Relaxed structures from a DFT study of these cases:
- an In vacancy with added H near the interface of amorphous HfO2 on amorphous In2O3
- an In vacancy near the interface of amorphous HfO2 on amorphous In2O3

They can include metastable forms and reference structures, such as a clean host or a free molecule. Learned potentials proposed many of the starting structures, and made any amorphous part.

A periodic cell (Hf40In51O158, charge +4, net moment 1 μB), relaxed in r2SCAN:
249
Lattice="11 0 0 0 11 0 0 0 26.2338" pbc="T T T"
O 10.961 4.4 0.037
O 10.911 9.43 0.065
Hf 5.355 5.449 0.182
Hf 7.743 8.195 0.296
O 5.849 9.457 0.266
O 9.523 7.197 0.394
O 1.111 0.733 0.521
In 9.756 0.144 0.554
O 7.683 0.838 0.64
O 3.785 6.509 0.714
In 1.712 5.679 0.836
O 2.681 3.642 0.956
In 0.729 2.749 1.252
O 2.814 9.55 1.277
In 5.739 0.325 1.381
O 3.768 1.23 1.562
In 4.482 8.316 1.563
O 8.668 9.482 1.712
O 9.882 1.891 1.775
In 7.931 2.834 1.952
O 5.54 4.72 2.024
O 6.621 7.522 1.998
In 10.614 8.42 2.023
O 0.567 4.574 2.434
O 1.226 7.146 2.384
In 2.16 0.128 2.5
O 6.073 2.061 2.565
In 4.184 3.107 2.593
O 8.218 4.654 3.105
O 1.327 1.928 3.225
O 0.231 10.199 3.181
O 5.677 10.155 3.255
In 6.531 5.957 3.434
In 7.544 8.995 3.462
In 10.102 5.527 3.62
O 4.241 7.587 3.568
In 10.268 1.369 3.826
O 9.533 7.625 3.756
O 8.236 1.861 3.95
O 3.298 4.589 4.047
In 2.407 6.614 3.983
In 1.415 3.638 4.44
In 6.339 0.929 4.508
O 4.293 2.089 4.559
O 2.697 10.582 4.554
O 10.324 3.401 4.718
O 6.94 7.512 4.91
In 4.305 9.16 4.952
O 7.845 10.325 5.045
O 0.824 5.644 5.076
In 8.212 3.604 5.234
In 0.828 9.698 5.176
O 6.289 4.926 5.279
O 2.266 8.099 5.538
O 10.739 0.576 5.697
In 4.597 3.824 5.703
O 9.03 5.547 5.658
In 8.918 7.598 5.916
In 3.186 1.015 6.087
O 6.735 2.381 6.095
O 5.088 10.815 6.133
O 1.819 2.752 6.338
O 10.336 9.021 6.542
In 9.009 10.751 6.663
In 10.704 4.971 6.812
In 6.103 6.455 6.791
O 4.665 8.121 6.958
O 4.186 5.408 7.119
In 2.784 7.018 7.297
O 4.19 2.516 7.405
In 0.336 1.746 7.483
O 9.681 3.197 7.454
O 1.906 0.051 7.583
O 7.375 8.077 7.558
In 6.023 1.614 7.836
O 1.521 5.229 7.941
In 5.825 9.63 7.864
O 7.444 0.018 8.077
O 10.025 6.571 8.051
O 10.15 0.274 8.421
In 2.872 3.76 8.448
O 7.181 5.42 8.556
In 0.386 9.48 8.619
O 1.626 7.838 8.748
O 4.769 0.171 8.976
In 8.397 7.193 9.175
O 1.453 2.344 9.316
In 8.637 3.609 9.252
O 6.636 2.675 9.531
In 2.7 0.542 9.573
In 0.565 6.145 9.608
O 9.619 8.976 9.688
In 8.678 10.983 10.006
O 3.973 4.321 10.094
O 10.211 4.615 10.102
In 5.947 4.696 10.085
O 1.45 10.136 10.412
O 9.247 2.046 10.652
In 5.618 1.099 10.856
O 3.374 7.239 10.908
O 6.804 10.394 10.879
In 0.248 2.969 11.076
O 7.937 7.49 11.132
O 4.774 7.562 11.054
O 3.623 1.363 11.269
O 1.488 4.773 11.415
O 0.438 7.224 11.402
O 7.464 4.585 11.526
O 5.373 6.336 11.546
In 9.71 8.421 11.81
In 1.979 8.68 11.773
In 3.429 5.253 11.963
O 9.15 10.44 12.041
In 8.255 2.901 12.504
O 6.659 1.551 12.57
O 0.926 1.656 12.724
In 7.405 6.339 12.738
O 10.201 3.777 12.91
In 0.07 5.636 12.871
In 7.255 10.578 13.046
In 3.009 2.245 13.069
O 4.468 3.762 13.099
O 0.4 9.117 13.255
O 3.32 9.073 13.339
O 9.396 6.975 13.41
In 10.457 10.972 13.521
O 6.323 8.677 13.717
O 3.473 6.277 13.855
O 9.29 1.657 14.021
O 1.678 3.915 14.125
O 7.331 3.625 14.382
O 3.722 0.93 14.502
O 6.18 6.162 14.455
Hf 0.167 2.69 14.577
Hf 4.432 7.941 14.571
O 9.071 9.518 14.638
In 2.302 10.35 14.693
O 0.62 6.311 14.799
Hf 5.435 4.147 14.852
O 7.023 0.347 15.076
O 0.643 0.582 15.168
Hf 10.451 8.013 15.163
O 6.513 8.587 15.203
Hf 2.364 5.467 15.452
Hf 8.033 2.163 15.665
O 9.755 3.59 15.736
O 1.257 8.811 15.709
O 3.611 3.855 15.874
O 3.945 9.635 15.972
Hf 4.982 0.588 16.14
O 9.05 6.406 16.129
O 5.934 2.522 16.243
O 3.489 7.105 16.238
Hf 7.109 6.747 16.364
Hf 8.162 10.026 16.447
O 9.278 0.739 16.612
O 0.991 2.53 16.568
O 5.777 5.215 16.673
O 9.877 8.874 16.981
Hf 9.387 4.724 17.316
Hf 2.436 8.511 17.339
Hf 0.232 0.853 17.394
O 1.855 5.09 17.384
O 7.172 8.388 17.424
O 6.356 10.832 17.423
O 3.635 1.1 17.498
O 8.092 3.17 17.548
Hf 2.645 3.141 17.631
O 1.428 10.3 17.959
Hf 6.316 3.933 18.069
O 7.639 5.631 18.243
O 0.882 7.465 18.159
O 4.476 3.34 18.558
O 10.671 4.485 18.769
O 8.553 10.144 18.785
O 1.563 1.674 18.918
O 10.129 1.544 19.014
Hf 10.27 8.623 19.02
O 3.359 9.009 19.111
Hf 6.555 9.668 19.058
Hf 2.99 0.119 19.328
Hf 1.317 5.823 19.376
O 2.186 3.882 19.616
O 5.873 7.868 19.567
O 3.245 6.245 19.691
O 9.055 7.298 19.823
O 5.023 10.813 19.82
Hf 0.27 2.936 20.1
O 6.164 4.479 20.113
Hf 7.159 6.425 20.269
Hf 8.957 0.529 20.36
O 10.551 10.033 20.426
O 7.239 1.798 20.549
Hf 4.127 3.649 20.52
Hf 4.064 7.676 20.647
O 0.483 7.574 20.661
O 3.672 1.683 20.81
O 7.187 10.206 21.012
O 2.121 10.612 21.106
O 0.351 4.966 21.16
O 9.614 2.466 21.313
O 8.499 5.138 21.277
Hf 5.682 0.754 21.505
O 5.493 6.616 21.661
Hf 7.512 3.475 21.793
Hf 9.928 6.59 21.844
O 1.132 2.479 21.943
O 3.226 4.669 21.98
O 7.846 7.559 22.001
Hf 0.891 9.232 21.954
O 5.43 2.832 22.134
O 2.776 8.002 22.183
O 9.174 0.154 22.343
Hf 2.539 1.012 22.695
O 10.021 8.537 22.748
O 4.31 10.861 22.687
Hf 8.044 9.526 22.886
Hf 1.337 4.422 22.991
O 0.747 0.252 23.227
Hf 10.273 1.671 23.175
O 6.542 4.73 23.25
O 0.525 6.374 23.304
O 6.79 0.277 23.487
O 8.283 2.82 23.528
Hf 6.619 6.732 23.498
Hf 4.477 4.322 23.583
O 6.181 8.767 23.648
O 3.025 2.723 23.783
O 9.032 6.268 23.918
O 10.838 3.518 24.017
O 1.188 8.877 24.011
Hf 2.655 7.217 24.143
O 4.689 6.299 24.236
O 2.548 5.16 24.436
Hf 5.01 10.218 24.509
O 3.002 0.302 24.773
Hf 10.463 7.78 24.798
O 9.397 1.048 24.938
O 8.574 8.992 24.85
Hf 7.413 1.656 25.027
In 9.173 4.491 24.993
O 3.587 8.808 25.028
O 5.426 1.036 25.52
O 4.932 3.76 25.486
O 6.854 6.566 25.643
O 1.285 7.218 25.737
Hf 1.864 9.921 25.732
In 3.499 2.121 25.82
O 7.774 3.482 26.134

A periodic cell (Hf40In51O158, charge +3), relaxed in r2SCAN:
249
Lattice="11 0 0 0 11 0 0 0 26.2338" pbc="T T T"
O 9.517 7.137 0.206
Hf 7.693 8.172 0.219
O 5.806 9.428 0.286
O 10.998 4.579 0.449
Hf 5.739 5.363 0.351
In 1.86 5.649 0.43
O 4.022 6.325 0.482
O 1.022 0.872 0.565
In 9.777 0.237 0.658
O 7.691 0.943 0.781
O 2.729 3.674 0.992
O 2.708 9.724 1.055
In 4.131 8.254 1.21
In 5.721 0.308 1.443
In 0.765 2.916 1.438
O 3.791 1.277 1.626
O 6.765 7.115 1.745
O 8.647 9.346 1.676
In 10.76 8.259 1.805
O 9.886 1.981 1.94
O 1.583 7.189 1.927
In 7.902 2.819 2.11
O 5.671 4.503 2.144
In 2.113 0.152 2.433
O 6.104 1.948 2.77
In 4.206 3.034 2.759
O 1.098 4.701 2.967
O 8.367 4.651 3.027
O 0.231 10.098 2.977
O 4.292 7.514 3.187
O 1.391 1.931 3.304
In 7.361 8.966 3.264
O 5.631 10.133 3.262
In 6.644 5.793 3.459
In 2.478 6.354 3.602
O 10.075 7.351 3.647
In 10.235 5.215 3.688
In 10.304 1.425 3.928
O 3.594 4.505 4.213
O 8.257 1.945 4.262
O 2.701 10.495 4.471
In 6.357 0.849 4.646
O 7.148 7.428 4.638
In 1.675 3.523 4.722
O 4.302 1.971 4.764
O 10.489 3.354 4.84
In 4.226 8.934 4.76
In 0.864 9.466 4.889
O 7.902 10.249 4.87
O 2.231 7.889 5.083
O 6.616 4.878 5.477
In 9.114 7.503 5.509
O 10.817 0.383 5.618
O 1.316 5.445 5.619
In 8.384 3.456 5.732
O 9.339 5.487 5.808
In 5.04 3.555 5.871
O 5.053 10.592 6.045
In 3.144 0.738 6.133
O 4.56 7.514 6.285
O 10.541 8.813 6.417
O 6.626 2.122 6.475
O 1.931 2.458 6.526
In 9.097 10.401 6.457
In 2.842 6.361 6.73
In 6.326 6.632 6.784
In 10.906 5.021 7.138
O 7.901 8.089 7.174
O 4.249 4.744 7.316
In 0.302 1.502 7.517
O 9.792 3.196 7.491
O 1.663 10.728 7.64
In 5.717 0.308 7.87
O 9.582 0.408 8.127
O 4.01 1.532 8.065
O 1.709 4.874 8.252
O 2.247 7.599 8.334
O 10.691 6.792 8.391
In 0.607 8.957 8.422
In 3.067 3.358 8.521
O 7.795 5.327 8.529
O 5.682 6.938 8.805
In 8.726 7.236 8.857
O 4.459 10.054 9.112
In 4.061 8.088 9.234
In 8.844 3.6 9.328
O 1.419 2.056 9.381
In 2.751 0.269 9.537
O 6.859 0.826 9.456
O 9.727 9.072 9.621
In 6.065 5.182 9.808
In 1.177 5.997 9.877
In 8.759 0.128 10
O 4.433 3.852 10.137
O 10.444 4.625 10.157
O 1.581 9.677 10.313
O 9.481 1.985 10.692
O 7.198 3.541 10.665
O 6.988 8.84 10.719
In 5.579 2.018 10.765
O 3.168 7.015 10.884
O 7.827 7.571 10.862
In 0.39 2.933 11.062
O 3.703 1.208 11.208
O 5.864 8.696 11.414
O 0.443 7.107 11.497
O 1.77 4.605 11.55
In 9.83 8.446 11.681
O 5.818 5.8 11.783
In 2.035 8.492 11.944
In 3.777 5.231 11.964
O 8.953 10.367 11.971
O 6.769 1.27 12.296
In 8.214 2.839 12.436
O 0.914 1.648 12.766
O 10.104 3.759 12.862
In 0.094 5.535 12.905
In 7.272 6.635 12.91
O 6.207 8.713 12.877
In 3.001 2.09 12.954
O 4.422 3.55 13.147
O 9.271 7.047 13.234
O 0.276 9.164 13.217
In 7.257 10.569 13.319
In 10.36 0.023 13.439
O 3.282 8.992 13.506
O 9.162 1.649 13.991
O 3.702 6.073 14.024
O 7.145 3.634 14.21
O 1.408 4.066 14.227
O 3.625 0.929 14.546
Hf 0.056 2.694 14.61
O 6.169 6.3 14.61
O 8.854 9.605 14.591
O 0.572 6.506 14.706
Hf 5.272 4.308 14.849
Hf 4.476 7.958 14.793
In 2.214 10.387 14.754
Hf 10.348 8.122 15.139
O 6.838 0.476 15.152
O 0.495 0.587 15.151
Hf 2.256 5.526 15.467
O 6.282 8.63 15.487
Hf 7.891 2.299 15.642
O 9.614 3.683 15.662
O 1.142 8.878 15.697
O 3.481 3.91 15.89
O 8.984 6.564 16.107
O 3.797 9.733 16.112
Hf 4.849 0.65 16.218
O 5.822 2.658 16.248
O 3.329 7.193 16.285
Hf 7.03 6.938 16.498
Hf 8.015 10.128 16.502
O 9.115 0.873 16.585
O 0.848 2.539 16.58
O 5.648 5.37 16.734
O 9.854 9.146 16.897
Hf 9.301 4.821 17.279
O 1.673 5.118 17.349
Hf 0.055 0.895 17.43
Hf 2.268 8.61 17.378
O 7.989 3.289 17.495
O 6.221 10.849 17.483
O 3.54 1.194 17.585
Hf 2.511 3.195 17.662
O 7.465 8.471 17.677
O 1.319 10.401 17.952
Hf 6.195 4.032 18.05
O 0.677 7.517 18.062
O 7.594 5.701 18.246
O 4.349 3.455 18.547
O 10.539 4.541 18.754
O 8.494 10.36 18.799
O 1.437 1.75 18.941
Hf 10.071 8.698 18.934
O 10.01 1.654 19.038
Hf 6.527 9.756 19.137
O 3.142 9.131 19.168
Hf 1.169 5.891 19.332
Hf 2.866 0.224 19.41
O 5.761 7.941 19.412
O 3.099 6.357 19.523
O 2.078 3.968 19.619
O 8.959 7.366 19.85
O 4.915 10.814 19.905
Hf 0.167 3.019 20.141
O 6.066 4.544 20.082
Hf 7.082 6.49 20.232
O 10.489 10.059 20.328
Hf 8.9 0.653 20.44
Hf 4.047 3.726 20.528
O 0.395 7.571 20.534
Hf 3.975 7.735 20.503
O 7.164 1.87 20.585
O 3.604 1.767 20.792
O 0.235 5.003 21.145
O 7.162 10.314 21.051
O 8.397 5.203 21.235
O 1.904 10.818 21.218
O 9.534 2.555 21.356
Hf 5.59 0.846 21.548
O 5.42 6.712 21.494
Hf 7.421 3.558 21.835
Hf 9.84 6.607 21.828
Hf 0.819 9.181 21.757
O 1.045 2.551 21.983
O 3.148 4.781 21.965
O 7.754 7.632 21.998
O 2.717 8.148 22.009
O 5.332 2.918 22.136
O 9.259 0.208 22.401
O 9.966 8.593 22.623
O 4.22 10.982 22.731
Hf 2.441 1.146 22.827
Hf 8.008 9.624 22.899
Hf 1.264 4.513 22.991
O 0.644 6.555 23.115
O 6.422 4.857 23.176
Hf 10.178 1.862 23.317
Hf 6.409 6.874 23.381
O 6.737 0.391 23.527
O 8.152 2.832 23.525
Hf 4.399 4.457 23.607
O 6.118 8.904 23.619
O 0.775 0.672 23.827
O 2.976 2.879 23.813
O 1.126 9.113 23.813
O 9.223 6.318 23.869
O 4.485 6.506 23.892
O 10.711 3.745 24.005
Hf 2.581 7.378 23.967
O 2.457 5.274 24.489
Hf 4.995 10.358 24.533
Hf 10.444 7.922 24.656
O 8.553 9.057 24.795
O 3.116 0.491 24.853
O 3.491 8.945 24.936
O 9.315 1.206 25.066
Hf 7.388 1.849 25.13
In 9.397 4.854 25.403
O 6.844 6.612 25.409
O 5.015 3.871 25.466
Hf 1.714 10.192 25.53
O 5.473 1.12 25.636
O 1.239 7.37 25.552
In 3.56 2.265 25.89
O 7.753 3.722 26.231
O 10.832 9.52 26.212

A periodic cell (Hf40In51O158, net moment 1 μB), relaxed in r2SCAN:
249
Lattice="11 0 0 0 11 0 0 0 26.2338" pbc="T T T"
O 7.773 3.695 0.004
O 9.537 7.118 0.225
Hf 7.697 8.125 0.237
O 5.807 9.394 0.292
Hf 5.777 5.361 0.378
In 1.889 5.636 0.441
O 0.028 4.563 0.451
O 4.043 6.304 0.465
O 1.033 0.86 0.56
In 9.804 0.228 0.655
O 7.711 0.901 0.774
O 2.74 3.655 0.999
O 2.717 9.726 1.043
In 4.104 8.225 1.223
In 5.734 0.281 1.448
In 0.775 2.91 1.471
O 3.798 1.255 1.624
O 6.748 6.985 1.653
O 8.661 9.307 1.683
In 10.802 8.237 1.823
O 9.898 1.96 1.935
O 1.659 7.198 1.929
In 7.918 2.832 2.13
O 5.679 4.493 2.167
In 2.123 0.144 2.444
O 6.106 1.94 2.73
In 4.204 3.029 2.758
O 1.117 4.73 2.976
O 8.395 4.693 2.991
O 0.255 10.081 2.985
O 4.325 7.526 3.191
O 1.403 1.929 3.308
O 5.693 10.134 3.277
In 7.486 9.066 3.355
In 6.655 5.825 3.473
In 10.253 5.223 3.727
In 2.504 6.365 3.651
O 10.173 7.362 3.696
In 10.296 1.394 3.942
O 8.251 1.978 4.2
O 3.589 4.509 4.204
O 2.733 10.496 4.475
In 6.359 0.884 4.642
O 7.292 7.455 4.58
O 4.307 1.99 4.737
O 10.483 3.332 4.772
In 1.655 3.553 4.752
In 4.294 8.942 4.796
In 0.891 9.477 4.927
O 7.945 10.346 4.932
O 2.284 7.908 5.112
O 6.653 4.887 5.442
O 10.783 0.347 5.628
In 9.18 7.441 5.587
In 8.399 3.466 5.709
O 1.315 5.45 5.705
In 5.041 3.589 5.841
O 9.422 5.441 5.854
In 3.156 0.767 6.144
O 5.087 10.649 6.054
O 4.681 7.414 6.169
O 6.637 2.171 6.408
O 10.597 8.79 6.444
O 1.888 2.449 6.499
In 9.101 10.308 6.568
In 2.887 6.421 6.787
In 6.35 6.523 6.96
O 7.966 8.073 7.212
O 4.314 4.801 7.279
In 10.916 4.997 7.332
O 9.745 3.133 7.424
In 0.284 1.493 7.526
O 1.666 10.768 7.625
In 5.777 0.48 7.87
O 4.045 1.686 7.986
O 9.566 0.398 8.187
O 1.833 4.991 8.286
O 7.734 5.358 8.441
O 2.367 7.705 8.36
O 10.73 6.856 8.451
In 0.671 8.976 8.488
In 3.165 3.478 8.582
O 5.611 7.015 8.886
O 4.432 10.215 8.95
In 8.741 7.309 9.001
In 8.731 3.472 9.25
O 6.974 1.349 9.284
O 1.462 2.113 9.354
In 4.111 8.274 9.436
In 2.776 0.38 9.508
O 9.848 9.136 9.712
O 10.52 4.475 9.774
O 7.054 9.571 9.83
In 1.202 6.046 9.927
In 8.661 0.101 10.071
In 6.279 5.467 10.058
O 4.526 4.056 10.155
O 1.761 9.707 10.293
O 9.47 1.954 10.715
In 5.614 2.254 10.708
O 7.285 3.728 10.759
O 6.199 9.448 10.828
In 0.383 2.965 11.03
O 3.147 7.107 10.968
O 8.205 7.058 10.994
O 3.777 1.335 11.135
O 1.767 4.656 11.545
O 0.422 7.107 11.541
In 9.738 8.379 11.736
In 3.777 5.312 11.98
O 5.77 5.914 11.985
In 1.943 8.558 11.992
O 8.711 10.255 12.094
O 6.734 1.34 12.196
In 8.251 2.856 12.421
O 1.018 1.789 12.766
O 10.139 3.805 12.766
In 3.061 2.143 12.911
In 7.267 6.966 12.926
In 0.074 5.593 13.011
In 6.753 10.485 13.017
O 4.427 3.63 13.15
O 0.233 9.26 13.191
O 5.987 8.63 13.391
O 9.39 7.103 13.496
O 3.195 9.06 13.527
In 9.996 10.849 13.678
O 9.191 1.711 13.97
O 7.11 3.53 14.15
O 3.959 6.095 14.178
O 1.381 4.157 14.284
O 3.623 0.959 14.516
Hf 0.097 2.681 14.553
O 6.682 6.129 14.743
O 0.746 6.603 14.705
In 2.135 10.448 14.695
Hf 5.361 4.411 14.809
Hf 4.512 8.119 14.819
O 8.819 9.402 14.789
O 6.813 0.401 15.063
O 0.407 0.578 15.11
Hf 10.368 8.031 15.242
Hf 2.36 5.553 15.507
Hf 7.858 2.289 15.588
O 9.624 3.697 15.614
O 1.126 8.933 15.709
O 3.516 3.904 15.904
O 6.087 8.476 16.038
O 3.767 9.798 16.053
Hf 4.851 0.668 16.171
O 5.832 2.65 16.25
O 9.2 6.607 16.34
O 3.284 7.237 16.333
O 9.065 0.913 16.535
Hf 8.027 10.164 16.532
O 0.854 2.463 16.558
Hf 7.075 6.888 16.604
O 5.615 5.382 16.78
O 10.052 9.592 17.022
Hf 9.354 4.758 17.272
O 1.659 5.106 17.349
Hf 0.018 0.775 17.387
Hf 2.229 8.617 17.357
O 7.982 3.275 17.454
O 6.184 10.797 17.464
O 3.591 1.216 17.592
Hf 2.503 3.17 17.626
O 7.886 8.452 17.792
O 1.478 10.476 17.91
Hf 6.183 4.001 18.031
O 0.602 7.545 18.066
O 7.615 5.631 18.291
O 4.338 3.448 18.558
O 10.558 4.481 18.775
Hf 9.907 8.668 18.848
O 8.377 10.505 18.828
O 1.451 1.737 18.943
O 10.032 1.599 19.032
Hf 6.511 9.744 19.13
O 3.165 9.115 19.153
Hf 1.155 5.876 19.329
O 5.822 7.872 19.305
Hf 2.878 0.218 19.368
O 3.084 6.339 19.528
O 2.081 3.954 19.622
O 8.993 7.246 19.924
O 4.924 10.789 19.916
Hf 0.194 2.97 20.125
O 6.067 4.492 20.102
Hf 7.102 6.433 20.236
O 10.431 9.972 20.268
Hf 8.9 0.647 20.445
Hf 4.041 3.694 20.528
Hf 3.986 7.73 20.454
O 7.16 1.837 20.615
O 0.435 7.493 20.572
O 3.61 1.74 20.812
O 7.134 10.26 21.08
O 0.241 4.954 21.163
O 1.878 10.797 21.196
O 8.397 5.152 21.279
O 9.548 2.52 21.356
O 5.433 6.734 21.464
Hf 5.593 0.807 21.567
Hf 0.808 9.139 21.709
Hf 9.862 6.557 21.824
Hf 7.405 3.524 21.852
O 1.053 2.512 21.992
O 3.157 4.751 21.976
O 7.763 7.599 22.028
O 2.743 8.132 21.981
O 5.33 2.874 22.173
O 9.28 0.162 22.407
O 9.98 8.552 22.62
O 4.219 10.936 22.736
Hf 2.444 1.106 22.815
Hf 8.021 9.582 22.899
Hf 1.279 4.473 22.995
O 0.68 6.516 23.122
O 6.405 4.843 23.165
Hf 10.188 1.832 23.311
Hf 6.386 6.862 23.37
O 6.742 0.368 23.541
O 8.161 2.807 23.537
Hf 4.4 4.422 23.626
O 6.121 8.886 23.631
O 0.785 0.644 23.838
O 2.971 2.845 23.817
O 1.133 9.087 23.787
O 9.275 6.279 23.89
O 4.469 6.485 23.863
Hf 2.576 7.352 23.94
O 10.726 3.704 24.017
O 2.466 5.243 24.501
Hf 5 10.329 24.548
Hf 10.454 7.894 24.656
O 8.561 9.015 24.799
O 3.128 0.469 24.853
O 3.488 8.922 24.924
O 9.326 1.177 25.06
Hf 7.398 1.817 25.141
In 9.421 4.824 25.415
O 6.865 6.584 25.368
O 5.031 3.846 25.477
Hf 1.719 10.169 25.514
O 5.481 1.092 25.645
O 1.254 7.357 25.554
In 3.567 2.242 25.897
O 10.846 9.499 26.218

A periodic cell (Hf40In51O158, charge +1), relaxed in r2SCAN:
249
Lattice="11 0 0 0 11 0 0 0 26.2338" pbc="T T T"
O 7.784 3.723 0.03
O 9.561 7.091 0.211
Hf 7.711 8.107 0.24
O 5.834 9.366 0.308
Hf 5.854 5.306 0.383
In 1.921 5.589 0.386
O 4.097 6.229 0.45
O 0.058 4.527 0.481
O 1.045 0.834 0.581
In 9.81 0.22 0.65
O 7.724 0.91 0.787
O 2.773 3.616 1.005
In 4.091 8.181 1.126
O 2.71 9.696 1.052
In 5.762 0.239 1.466
In 0.809 2.872 1.506
O 3.825 1.208 1.64
O 6.837 6.903 1.642
O 8.681 9.285 1.687
In 10.846 8.193 1.804
O 1.697 7.134 1.87
O 9.931 1.912 1.977
In 7.953 2.788 2.162
O 5.728 4.442 2.184
In 2.158 0.099 2.474
O 6.136 1.893 2.761
In 4.243 2.975 2.762
O 8.467 4.63 3.044
O 1.194 4.66 3.016
O 0.302 10.019 3.007
O 4.378 7.511 3.1
O 1.442 1.871 3.343
O 5.728 10.106 3.328
In 7.529 9.045 3.369
In 6.731 5.782 3.468
In 2.611 6.297 3.546
O 10.248 7.294 3.675
In 10.338 5.153 3.758
In 10.326 1.313 3.98
O 8.284 1.932 4.235
O 3.642 4.459 4.206
O 2.79 10.432 4.535
O 7.359 7.418 4.581
In 6.39 0.834 4.66
O 4.341 1.938 4.785
O 10.543 3.251 4.812
In 1.715 3.471 4.801
In 4.328 8.872 4.753
In 0.955 9.377 4.92
O 8.011 10.316 4.939
O 2.325 7.788 5.014
O 6.721 4.864 5.448
In 9.264 7.381 5.546
O 10.85 0.262 5.668
In 8.469 3.44 5.718
In 5.085 3.607 5.78
O 1.321 5.328 5.773
O 9.486 5.397 5.883
O 4.741 7.256 6.008
In 3.237 0.682 6.227
O 5.155 10.621 6.176
O 6.673 2.175 6.41
O 10.679 8.699 6.457
O 1.981 2.384 6.583
In 9.145 10.188 6.593
In 2.932 6.312 6.714
In 6.433 6.569 6.912
O 8.074 8.049 7.184
O 4.266 4.67 7.274
In 10.954 4.936 7.396
In 0.302 1.429 7.537
O 9.758 3.103 7.472
O 1.741 10.72 7.743
In 6.014 0.669 7.841
O 2.479 7.84 8.019
O 9.52 0.4 8.151
O 4.076 1.479 8.204
O 1.857 4.982 8.402
O 7.734 5.368 8.428
In 0.73 8.87 8.48
In 3.14 3.384 8.59
O 10.805 6.79 8.571
O 5.561 7.025 8.81
In 8.798 7.27 8.986
O 6.964 9.974 9.095
O 7.044 1.706 9.321
In 8.611 3.378 9.273
O 1.406 2.016 9.381
In 3.91 8.025 9.45
O 4.699 9.997 9.408
In 2.769 0.35 9.63
O 9.926 9.125 9.709
O 10.437 4.376 9.834
In 8.628 0.107 10.017
In 6.236 5.46 9.977
O 4.56 4.029 10.114
In 1.059 5.762 10.134
O 5.936 10.032 10.126
O 2.007 9.476 10.28
O 9.421 1.901 10.791
In 5.587 2.305 10.834
O 7.292 3.873 10.9
O 2.901 6.882 10.907
O 8.133 7.175 10.946
In 0.31 2.845 11.053
O 3.736 1.335 11.218
O 1.938 4.211 11.483
O 0.328 6.919 11.726
In 9.707 8.37 11.718
O 5.596 6.161 11.793
In 3.761 5.217 11.954
O 8.701 10.271 12.001
In 1.887 8.391 12.065
O 6.741 1.345 12.255
In 8.203 2.891 12.482
O 0.873 1.638 12.809
O 10.114 3.779 12.792
In 7.11 7.064 12.831
In 2.922 2.28 12.905
O 4.51 3.589 13.125
O 5.928 8.796 13.224
O 0.17 9.224 13.157
In 6.939 10.559 13.236
In 10.669 5.631 13.288
O 9.18 7.194 13.526
O 3.15 9.002 13.537
In 10.131 10.996 13.478
O 9.138 1.727 14.021
O 3.795 6.073 14.075
O 7.124 3.694 14.239
O 1.341 4.154 14.253
O 3.547 1.078 14.533
Hf 0.057 2.689 14.607
O 6.303 6.384 14.668
Hf 4.568 8.091 14.747
O 8.779 9.639 14.686
In 2.168 10.497 14.687
Hf 5.286 4.449 14.835
O 0.55 6.595 14.873
O 6.774 0.516 15.14
O 0.385 0.587 15.147
Hf 10.293 8.216 15.242
Hf 2.284 5.591 15.477
Hf 7.84 2.36 15.64
O 9.625 3.787 15.619
O 1.119 8.975 15.656
O 3.479 3.959 15.887
O 6.177 8.647 15.916
O 3.786 9.836 16.021
Hf 4.812 0.704 16.182
O 5.813 2.713 16.283
O 9.051 6.676 16.268
O 3.296 7.269 16.263
Hf 7.982 10.224 16.533
O 9.047 0.969 16.589
O 0.832 2.519 16.573
Hf 7.02 6.988 16.601
O 5.629 5.423 16.769
O 9.967 9.497 16.939
Hf 9.321 4.859 17.281
Hf 2.217 8.64 17.314
Hf 0.013 0.846 17.398
O 1.671 5.149 17.357
O 7.995 3.344 17.482
O 6.164 10.869 17.508
O 3.567 1.249 17.611
Hf 2.493 3.219 17.646
O 7.804 8.501 17.803
O 1.418 10.486 17.895
Hf 6.179 4.051 18.041
O 0.595 7.58 18.048
O 7.589 5.701 18.291
O 4.325 3.509 18.549
O 10.543 4.541 18.762
O 8.412 10.511 18.819
O 1.432 1.768 18.937
Hf 9.895 8.703 18.858
O 10.017 1.646 19.049
O 3.135 9.141 19.105
Hf 6.515 9.769 19.139
Hf 1.154 5.915 19.324
O 5.796 7.9 19.275
Hf 2.856 0.233 19.368
O 3.08 6.375 19.53
O 2.068 3.984 19.625
O 8.974 7.301 19.916
O 4.893 10.752 19.956
Hf 0.174 3.014 20.129
O 6.059 4.522 20.109
Hf 7.085 6.469 20.246
O 10.437 10.004 20.27
Hf 3.979 7.785 20.432
Hf 8.898 0.671 20.454
Hf 4.041 3.71 20.53
O 7.152 1.852 20.608
O 0.417 7.523 20.557
O 3.615 1.754 20.791
O 7.149 10.281 21.077
O 0.23 4.978 21.159
O 1.873 10.82 21.192
O 8.397 5.175 21.252
O 9.534 2.551 21.371
O 5.422 6.796 21.454
Hf 5.588 0.821 21.57
Hf 0.806 9.16 21.709
Hf 7.41 3.544 21.846
Hf 9.855 6.577 21.823
O 1.049 2.534 21.984
O 3.158 4.759 21.976
O 7.767 7.609 22.037
O 2.738 8.17 21.968
O 5.328 2.889 22.167
O 9.28 0.185 22.413
O 9.982 8.572 22.62
O 4.213 10.958 22.747
Hf 2.433 1.121 22.822
Hf 8.027 9.599 22.908
Hf 1.275 4.489 22.982
O 6.4 4.871 23.132
O 0.697 6.54 23.097
Hf 10.18 1.857 23.324
Hf 6.368 6.885 23.37
O 6.739 0.388 23.541
O 8.146 2.829 23.545
Hf 4.407 4.423 23.625
O 6.125 8.908 23.626
O 0.778 0.672 23.846
O 2.985 2.844 23.818
O 4.457 6.494 23.846
O 1.144 9.11 23.789
O 9.305 6.281 23.885
Hf 2.577 7.366 23.919
O 10.733 3.726 24.024
O 2.47 5.242 24.489
Hf 5.004 10.34 24.543
Hf 10.466 7.9 24.646
O 8.568 9.013 24.803
O 3.128 0.464 24.862
O 3.506 8.909 24.949
O 9.319 1.2 25.071
Hf 7.392 1.842 25.152
In 9.454 4.85 25.448
O 6.864 6.585 25.354
O 5.086 3.805 25.451
O 1.263 7.347 25.535
Hf 1.722 10.172 25.532
O 5.495 1.067 25.668
In 3.598 2.225 25.899
O 10.849 9.485 26.223
